Relaxed structures: I4/mmm WSi2(001) on R3m MoS2(0001)

5 cells of WSi2(001) on 6 of MoS2(0001), with [100] along [1-210]; the film is strained by +3.1% and −0.8% in the plane and −0.3% along its normal. The learned potential PET-MAD placed the film on the substrate, for up to three pairs of terminations. DFT then relaxed up to 6 Å on each side of the interface, with the rest of the substrate held and the rest of the film rigid, and the same atoms of each slab alone.

The interface (24 Mo, 48 S, 30 Si and 15 W atoms), relaxed in r2SCAN+rVV10:
117
Lattice="3.1776 0 0 0 16.5111 0 0 0 48" pbc="T T F"
S 1.587 0.926 6.888
S 3.175 3.678 6.888
S 1.587 6.43 6.888
S 3.175 9.182 6.888
S 1.587 11.934 6.888
S 3.175 14.686 6.888
Mo 3.175 0.009 8.442
Mo 1.586 2.76 8.442
Mo 3.175 5.512 8.442
Mo 1.586 8.264 8.442
Mo 3.175 11.016 8.442
Mo 1.586 13.768 8.442
S 1.587 0.927 9.996
S 3.176 3.679 9.996
S 1.587 6.431 9.996
S 3.176 9.183 9.996
S 1.587 11.935 9.996
S 3.176 14.687 9.996
S 0 0 13.031
S 1.589 2.752 13.031
S 0 5.504 13.031
S 1.589 8.255 13.031
S 0 11.007 13.031
S 1.589 13.759 13.031
Mo 0 1.835 14.585
Mo 1.589 4.586 14.585
Mo 0 7.338 14.585
Mo 1.589 10.09 14.585
Mo 0 12.842 14.585
Mo 1.589 15.594 14.585
S 0 0 16.141
S 1.589 2.752 16.141
S 0 5.504 16.141
S 1.589 8.255 16.141
S 0 11.007 16.141
S 1.589 13.759 16.141
S 0 1.835 19.234
S 1.589 4.586 19.234
S 0 7.338 19.234
S 1.589 10.09 19.234
S 0 12.842 19.234
S 1.589 15.594 19.234
Mo 1.589 0.917 20.788
Mo 0 3.669 20.788
Mo 1.589 6.421 20.788
Mo 0 9.173 20.788
Mo 1.589 11.925 20.788
Mo 0 14.677 20.788
S 0 1.835 22.343
S 1.589 4.586 22.343
S 0 7.338 22.343
S 1.589 10.09 22.343
S 0 12.842 22.343
S 1.589 15.594 22.343
S 1.558 0.887 25.28
S 3.145 3.689 25.277
S 1.546 6.429 25.369
S 3.137 9.175 25.429
S 1.548 11.882 25.449
S 3.144 14.626 25.361
Mo 1.558 2.735 26.803
Mo 3.134 5.475 26.897
Mo 1.552 13.756 26.945
Mo 3.147 16.508 26.852
Mo 1.547 8.229 26.96
Mo 3.137 10.994 27.013
S 1.555 0.932 28.409
S 3.147 3.597 28.387
S 1.534 6.334 28.501
S 3.152 14.735 28.47
S 3.151 9.128 28.551
S 1.533 11.954 28.582
Si 1.31 2.527 31.022
Si 1.296 5.925 31.031
Si 1.305 9.194 31.035
Si 1.302 12.428 31.034
Si 1.304 15.803 31.011
W 2.88 4.248 32.232
W 2.872 14.096 32.25
W 2.91 0.912 32.278
W 2.888 7.525 32.272
W 2.904 10.836 32.273
Si 1.306 2.569 33.521
Si 1.297 5.878 33.538
Si 1.306 9.175 33.538
Si 1.298 12.474 33.546
Si 1.305 15.769 33.522
Si 2.89 0.916 34.823
Si 2.886 4.221 34.815
Si 2.888 7.523 34.828
Si 2.889 10.828 34.831
Si 2.886 14.127 34.821
W 1.299 2.57 36.12
W 1.299 5.872 36.12
W 1.299 9.175 36.12
W 1.299 12.477 36.12
W 1.299 15.779 36.12
Si 2.89 0.918 37.399
Si 2.89 4.221 37.399
Si 2.89 7.523 37.399
Si 2.89 10.825 37.399
Si 2.89 14.127 37.399
Si 1.304 2.567 38.697
Si 1.304 5.87 38.697
Si 1.304 9.172 38.697
Si 1.304 12.474 38.697
Si 1.304 15.776 38.697
W 2.892 0.917 39.95
W 2.892 4.219 39.95
W 2.892 7.521 39.95
W 2.892 10.823 39.95
W 2.892 14.126 39.95
Si 1.306 2.566 41.2
Si 1.306 5.868 41.2
Si 1.306 9.171 41.2
Si 1.306 12.473 41.2
Si 1.306 15.775 41.2

The strained slab of I4/mmm WSi2(001) alone (30 Si and 15 W atoms), relaxed in r2SCAN+rVV10:
45
Lattice="3.1776 0 0 0 16.5111 0 0 0 24" pbc="T T F"
Si 1.263 2.557 6.929
Si 1.263 5.859 6.929
Si 1.263 9.161 6.929
Si 1.263 12.463 6.929
Si 1.263 15.766 6.929
W 2.852 0.906 8.141
W 2.852 4.208 8.14
W 2.852 7.51 8.14
W 2.852 10.812 8.141
W 2.852 14.114 8.141
Si 1.263 2.557 9.415
Si 1.263 5.859 9.415
Si 1.263 9.161 9.415
Si 1.263 12.463 9.415
Si 1.263 15.766 9.415
Si 2.851 0.906 10.707
Si 2.851 4.209 10.707
Si 2.851 7.511 10.707
Si 2.851 10.813 10.707
Si 2.851 14.115 10.707
W 1.262 2.558 12.001
W 1.262 5.86 12.001
W 1.262 9.162 12.001
W 1.262 12.464 12.001
W 1.262 15.767 12.001
Si 2.853 0.906 13.279
Si 2.853 4.208 13.279
Si 2.853 7.51 13.279
Si 2.853 10.813 13.279
Si 2.853 14.115 13.279
Si 1.267 2.555 14.577
Si 1.267 5.857 14.577
Si 1.267 9.159 14.577
Si 1.267 12.462 14.577
Si 1.267 15.764 14.577
W 2.855 0.904 15.83
W 2.855 4.207 15.83
W 2.855 7.509 15.83
W 2.855 10.811 15.83
W 2.855 14.113 15.83
Si 1.269 2.554 17.081
Si 1.269 5.856 17.081
Si 1.269 9.158 17.081
Si 1.269 12.46 17.081
Si 1.269 15.763 17.081
